Relaxed structures: Si/Si0.3125Ge0.59375Sn0.09375 on Ge(001)

Each layer is strained to the substrate's lattice, and an alloy is one quasirandom cell.

A superlattice of the two layers (Ge29Si62Sn5), relaxed in r2SCAN:
96
Lattice="7.9903 0 0 0 7.9903 0 0 0 32.8029" pbc="T T T"
Si 4.002 4.005 0.611
Si 7.983 4.008 0.627
Si 3.999 7.986 0.684
Si 7.986 7.983 0.685
Si 2.001 4.001 1.93
Si 5.99 4.002 1.943
Si 1.998 7.988 1.976
Si 5.993 7.986 1.983
Si 1.998 2.007 3.263
Si 5.993 2.007 3.269
Si 1.999 5.986 3.271
Si 5.992 5.987 3.279
Si 0.001 2.004 4.58
Si 3.994 2.004 4.58
Si 0.002 5.988 4.585
Si 3.994 5.989 4.586
Si 0.001 0.002 5.895
Si 3.995 0.002 5.894
Si 0.001 3.996 5.896
Si 3.995 3.995 5.895
Si 2 0.001 7.212
Si 5.992 0.001 7.212
Si 1.999 3.995 7.203
Si 5.993 3.995 7.202
Si 2 2.006 8.518
Si 5.992 2.007 8.519
Si 2 5.985 8.519
Si 5.992 5.985 8.52
Si 0.002 2.008 9.826
Si 3.995 2.01 9.834
Si 0.002 5.983 9.829
Si 3.995 5.981 9.837
Si 0.002 0.002 11.113
Si 3.995 0.002 11.118
Si 0.003 3.993 11.164
Si 3.994 3.993 11.181
Si 1.996 0.002 12.416
Si 5.996 0.002 12.411
Si 1.989 3.991 12.505
Si 6.004 3.991 12.492
Si 1.991 1.95 13.783
Si 6.001 1.955 13.771
Si 1.99 6.037 13.77
Si 6.002 6.032 13.756
Si 4.003 6.083 15.044
Si 4.002 1.903 15.065
Si 7.985 1.869 15.103
Si 7.984 6.116 15.084
Sn 4.003 4.002 16.522
Sn 7.986 4 16.525
Ge 4.026 7.978 16.497
Si 7.966 7.979 16.537
Ge 1.998 7.958 17.907
Si 5.997 7.961 17.905
Ge 1.998 4.023 18.121
Ge 5.995 4.018 18.141
Ge 2.016 1.946 19.388
Ge 5.979 1.907 19.382
Si 2.011 6.039 19.383
Si 5.984 6.074 19.364
Ge 0 6.105 20.695
Ge 0.006 1.889 20.757
Ge 3.994 1.972 20.835
Ge 4 6.025 20.762
Ge 4.02 4.019 22.232
Sn 7.967 4.013 22.226
Ge 0.034 7.974 22.233
Ge 3.962 7.97 22.23
Si 2.004 7.953 23.612
Ge 5.987 7.98 23.586
Ge 2.083 4.033 23.74
Si 5.902 4.005 23.718
Ge 2.035 1.913 25.028
Ge 5.947 1.971 25.023
Ge 5.972 6.019 25.046
Si 2.011 6.077 25.048
Si 3.994 1.876 26.418
Ge 7.983 1.882 26.408
Si 0.021 6.113 26.366
Si 3.967 6.113 26.383
Sn 0.016 4.035 27.847
Sn 3.978 4.006 27.824
Si 7.962 7.949 27.843
Ge 4.023 7.974 27.873
Si 6.025 7.947 29.245
Ge 1.963 7.954 29.247
Ge 5.986 4.031 29.423
Ge 2.003 4.025 29.459
Ge 1.988 1.947 30.72
Ge 6.003 1.929 30.675
Si 1.995 6.037 30.725
Si 5.995 6.053 30.695
Ge 4.006 1.961 32.105
Ge 7.979 1.97 32.124
Ge 4.002 6.037 32.072
Ge 7.984 6.026 32.077
